Relaxed surfaces of TiC2Zr2Ge2 (P-3m1)

Miller indices refer to the conventional cell with roughly a = 3.2 Å, c = 11.6 Å. A slab's termination, or an adsorbate's site, needn't be the most stable one. Unless it was free, the lattice is the bulk crystal's, which may come from another functional.

A (0001) slab (4 C, 4 Ge, 2 Ti and 4 Zr atoms), relaxed in RPBE:
14
Lattice="3.2716 0 0 0 5.6666 0 0 0 24.3359" pbc="T T F"
Ge 3.267 0.04 7.296
Ge 1.631 3.66 7.342
Zr 1.631 0.931 9.639
Zr 3.267 3.805 9.753
C 3.267 1.894 10.888
C 1.631 4.753 10.948
Ti 3.267 0.018 12.175
Ti 1.631 2.851 12.175
C 1.631 0.95 13.402
C 3.267 3.808 13.462
Zr 3.267 1.898 14.597
Zr 1.631 4.772 14.711
Ge 1.631 2.043 17.008
Ge 3.267 5.663 17.054

A (0001) slab with H added as an adsorbate (8 C, 8 Ge, 1 H, 4 Ti and 8 Zr atoms), relaxed in RPBE with the first 16 atoms held:
29
Lattice="3.2716 5.6666 0 -3.2716 5.6666 0 0 0 24.3359" pbc="T T F"
Ge -0.005 0.04 6.046
Ge -0.005 5.706 6.046
Ge -1.641 3.66 6.092
Ge 1.631 3.66 6.092
Zr -1.641 6.597 8.389
Zr 1.631 6.597 8.389
Zr -0.005 3.805 8.503
Zr -0.005 9.471 8.503
C -0.005 1.894 9.638
C -0.005 7.561 9.638
C -1.641 4.753 9.698
C 1.631 4.753 9.698
Ti -0.005 0.018 10.925
Ti -1.641 2.851 10.925
Ti 1.631 2.851 10.925
Ti -0.005 5.685 10.925
C 0.013 3.805 12.193
C -1.642 6.625 12.173
C 1.631 6.621 12.172
C -0.023 9.472 12.193
Zr -0.016 1.912 13.373
Zr -1.641 4.728 13.391
Zr 0.005 7.578 13.371
Zr 1.631 4.783 13.494
Ge -1.643 8.237 15.613
Ge -2.992 5.821 15.711
Ge -0.279 5.811 15.709
Ge 1.613 7.693 16.06
H 1.653 2.964 17.109

A (0001) slab (8 C, 8 Ge, 4 Ti and 8 Zr atoms), relaxed in RPBE with the first 16 atoms held:
28
Lattice="3.2716 5.6666 0 -3.2716 5.6666 0 0 0 24.3359" pbc="T T F"
Ge -0.005 0.04 6.046
Ge -0.005 5.706 6.046
Ge -1.641 3.66 6.092
Ge 1.631 3.66 6.092
Zr -1.641 6.597 8.389
Zr 1.631 6.597 8.389
Zr -0.005 3.805 8.503
Zr -0.005 9.471 8.503
C -0.005 1.894 9.638
C -0.005 7.561 9.638
C -1.641 4.753 9.698
C 1.631 4.753 9.698
Ti -0.005 0.018 10.925
Ti -1.641 2.851 10.925
Ti 1.631 2.851 10.925
Ti -0.005 5.685 10.925
C 0.008 3.81 12.2
C -1.641 6.622 12.159
C 1.631 6.615 12.171
C -0.018 9.476 12.201
Zr -0.011 1.912 13.359
Zr -1.641 4.75 13.413
Zr 0.001 7.577 13.358
Zr 1.63 4.763 13.517
Ge -1.638 8.204 15.682
Ge -3.03 5.837 15.76
Ge -0.253 5.831 15.764
Ge 1.626 7.73 15.986

A (0001) slab with OH added as an adsorbate (8 C, 8 Ge, 1 H, 1 O, 4 Ti and 8 Zr atoms), relaxed in RPBE with the first 16 atoms held:
30
Lattice="3.2716 5.6666 0 -3.2716 5.6666 0 0 0 24.3359" pbc="T T F"
Ge -0.005 0.04 6.046
Ge -0.005 5.706 6.046
Ge -1.641 3.66 6.092
Ge 1.631 3.66 6.092
Zr -1.641 6.597 8.389
Zr 1.631 6.597 8.389
Zr -0.005 3.805 8.503
Zr -0.005 9.471 8.503
C -0.005 1.894 9.638
C -0.005 7.561 9.638
C -1.641 4.753 9.698
C 1.631 4.753 9.698
Ti -0.005 0.018 10.925
Ti -1.641 2.851 10.925
Ti 1.631 2.851 10.925
Ti -0.005 5.685 10.925
C -0.024 3.804 12.194
C -1.64 6.621 12.167
C 1.631 6.625 12.172
C 0.015 9.47 12.194
Zr 0.011 1.907 13.369
Zr 1.631 4.727 13.389
Zr -0.02 7.574 13.369
Zr -1.64 4.782 13.498
Ge 1.631 8.2 15.644
Ge 0.278 5.814 15.699
Ge 2.993 5.806 15.695
Ge -1.646 7.679 16.072
O -1.651 2.998 17.405
H -1.56 3.966 17.481
